Relaxed structures: P42/mnm MoO2(001) on Fm-3m TiN(100)

2 cells of MoO2(001) on 5 of TiN(100), with [1-10] along [01-3]; the film is strained by −3.7% and −3.7% in the plane and +4.3% along its normal. The learned potential PET-MAD placed the film on the substrate, for up to three pairs of terminations. DFT then relaxed up to 6 Å on each side of the interface, with the rest of the substrate held and the rest of the film rigid, and the same atoms of each slab alone.

The strained slab of P42/mnm MoO2(001) alone (18 Mo and 36 O atoms), relaxed in r2SCAN+rVV10:
54
Lattice="2.9929 5.9858 0 -5.9858 2.9929 0 0 0 25.6" pbc="T T F"
O -2.267 2.24 7.117
O -4.947 3.676 7.116
O -0.457 5.172 7.118
O -3.765 6.729 7.118
Mo -0.614 1.461 7.413
Mo -2.111 5.95 7.412
O -0.029 2.797 8.625
Mo -3.607 2.957 8.562
Mo 0.882 4.454 8.562
O -2.697 4.615 8.625
O 1.793 6.111 8.626
O -1.525 7.286 8.624
O -2.339 2.245 9.899
O -4.877 3.667 9.899
O -0.388 5.163 9.9
O -3.836 6.735 9.899
Mo -0.614 1.461 9.973
Mo -2.111 5.951 9.972
Mo -3.607 2.957 11.206
Mo 0.882 4.454 11.206
O 0.001 2.772 11.385
O -2.727 4.639 11.384
O 1.763 6.136 11.384
O -1.496 7.261 11.385
Mo -0.614 1.461 12.762
O -2.337 2.311 12.758
O -4.878 3.605 12.757
O -0.388 5.102 12.757
Mo -2.11 5.95 12.762
O -3.833 6.8 12.758
O -0.002 2.73 14.192
O -2.721 4.677 14.192
O 1.768 6.173 14.192
O -1.499 7.219 14.192
Mo -3.607 2.955 14.371
Mo 0.883 4.452 14.371
Mo -0.614 1.458 15.679
O -2.338 2.276 15.688
O -4.878 3.632 15.688
O -0.388 5.128 15.688
Mo -2.11 5.948 15.679
O -3.835 6.766 15.688
O 0.005 2.787 16.986
O -2.727 4.617 16.985
O 1.762 6.113 16.985
O -1.491 7.277 16.986
Mo -3.605 2.955 17.08
Mo 0.884 4.451 17.08
Mo -0.615 1.457 18.196
Mo -2.111 5.946 18.196
O -2.259 2.249 18.509
O -4.956 3.66 18.506
O -0.467 5.157 18.506
O -3.756 6.738 18.509
